Relaxed surfaces of InGaSb2 (P-4m2)

Miller indices refer to the conventional cell with roughly a = 4.5 Å, c = 6.4 Å. A slab's termination, or an adsorbate's site, needn't be the most stable one. Unless it was free, the lattice is the bulk crystal's, which may come from another functional.

A (100) slab (4 Ga, 4 In and 8 Sb atoms), relaxed in r2SCAN with the first 8 atoms held:
16
Lattice="4.4775 0 0 0 6.3773 0 0 0 30.0112" pbc="T T F"
Ga 2.239 3.189 11.647
Sb 0 4.673 11.647
In 0 0 13.886
Sb 2.239 1.704 13.886
Ga 2.239 3.189 16.125
Sb 0 4.673 16.125
In 0 0 18.364
Sb 2.239 1.704 18.364
Sb 0 4.811 6.862
Ga 2.239 3.623 7.711
In 0 6.299 9.304
Sb 2.239 1.645 9.466
Ga 2.239 3.132 20.649
Sb 0 4.632 20.601
In 0 0.442 22.324
Sb 2.239 1.935 23.04

A (112) slab (7 Ga, 7 In and 14 Sb atoms), relaxed in r2SCAN:
28
Lattice="6.3321 0 0 0 8.987 0 0 0 27.9746" pbc="T T F"
Sb 4.769 2.163 6.902
Sb 4.513 6.912 7.077
In 5.938 4.578 7.728
Ga 5.975 0.002 7.83
In 3.302 2.312 9.344
Ga 3.28 6.774 9.456
Sb 1.713 8.954 9.462
Sb 1.683 4.624 9.597
Sb 4.842 6.72 11.655
In 0.067 0.085 11.757
Sb 4.795 2.398 11.779
Ga 0.086 4.54 11.766
Sb 1.673 4.492 13.919
Ga 3.253 2.327 13.987
In 3.259 6.82 13.987
Sb 1.673 0.162 14.056
Ga 0.086 0.113 16.208
Sb 4.795 2.255 16.196
In 0.067 4.569 16.217
Sb 4.842 6.92 16.32
Sb 1.683 0.029 18.378
Sb 1.713 4.686 18.513
Ga 3.28 6.867 18.519
In 3.302 2.342 18.63
Ga 5.975 4.651 20.145
In 5.938 0.075 20.247
Sb 4.513 6.729 20.897
Sb 4.769 2.49 21.072

A (210) slab (14 Ga, 14 In and 28 Sb atoms), relaxed in r2SCAN:
56
Lattice="10.0119 0 0 0 12.7547 0 0 0 28.3567" pbc="T T F"
Sb 2.794 11.684 7.243
Sb 4.467 1.203 7.897
Sb 4.764 7.949 7.919
Ga 7.189 8.838 8.142
In 9.092 7.003 8.624
In 0.479 12.349 8.598
Sb 7.928 4.495 8.898
Ga 3.274 9.787 9.154
Sb 8.024 11.137 9.211
Ga 3.13 2.605 9.653
In 5.969 6.308 9.965
In 5.923 0.127 10.106
Sb 1.11 8.293 10.081
Sb 0.758 1.773 10.328
Ga 8.815 3.477 11.168
Sb 3.991 4.632 11.154
Ga 9.051 9.627 11.232
Sb 4.116 11.08 11.307
In 1.966 6.425 12.042
Sb 6.962 1.792 12.139
Sb 7.002 8.052 12.088
In 2.03 12.752 12.213
Ga 4.96 3.194 13.211
Sb 9.997 4.753 13.169
Ga 5.083 9.546 13.235
Sb 10.003 11.104 13.233
Sb 3.025 8.073 14.112
In 7.994 0.103 14.167
Sb 2.983 1.696 14.245
In 8.025 6.481 14.19
Ga 0.924 3.169 15.122
Sb 6.016 4.727 15.124
Ga 1.047 9.572 15.145
Sb 6.023 11.13 15.187
In 3.977 6.375 16.144
Sb 9.057 8.169 16.218
In 4.041 0.048 16.314
Sb 9.017 1.675 16.269
Ga 6.969 3.249 17.125
Sb 1.891 4.703 17.05
Ga 7.204 9.854 17.188
Sb 2.016 11.009 17.202
Sb 5.249 8.15 18.028
Sb 4.897 1.916 18.276
In 0.084 6.504 18.251
In 0.038 12.685 18.392
Ga 2.877 8.982 18.704
Sb 7.995 4.759 19.146
Ga 2.733 3.41 19.203
Sb 8.091 10.872 19.459
In 6.927 0.626 19.733
In 5.528 5.972 19.759
Ga 8.83 2.461 20.214
Sb 1.243 1.572 20.438
Sb 1.54 7.581 20.459
Sb 3.213 5.306 21.114

A (110) slab (10 Ga, 10 In and 20 Sb atoms), relaxed in r2SCAN:
40
Lattice="6.3321 0 0 0 12.7547 0 0 0 30.1703" pbc="T T F"
Sb 0.946 1.098 7.2
Sb 5.386 11.657 7.2
In 3.166 6.377 7.983
In 3.166 0 8.655
Ga 0.328 2.608 9.249
Ga 6.004 10.147 9.249
Sb 1.725 4.687 10.169
Sb 4.607 8.068 10.169
Sb 4.543 1.702 10.481
Sb 1.789 11.052 10.481
In 0 6.377 11.716
In 0 0 11.92
Ga 3.086 3.3 12.025
Ga 3.247 9.455 12.025
Sb 1.541 1.73 13.534
Sb 4.777 4.74 13.478
Sb 1.555 8.015 13.478
Sb 4.791 11.025 13.534
In 3.166 0 15.069
Ga 6.267 3.189 15.085
In 3.166 6.377 15.101
Ga 0.065 9.566 15.085
Sb 1.541 4.647 16.636
Sb 4.791 8.107 16.636
Sb 4.777 1.638 16.692
Sb 1.555 11.117 16.692
Ga 3.086 3.078 18.145
Ga 3.247 9.677 18.145
In 0 6.377 18.251
In 0 0 18.454
Sb 4.543 4.675 19.689
Sb 1.789 8.08 19.689
Sb 1.725 1.691 20.001
Sb 4.607 11.064 20.001
Ga 0.328 3.769 20.921
Ga 6.004 8.985 20.921
In 3.166 6.377 21.515
In 3.166 0 22.188
Sb 0.946 5.28 22.971
Sb 5.386 7.475 22.971
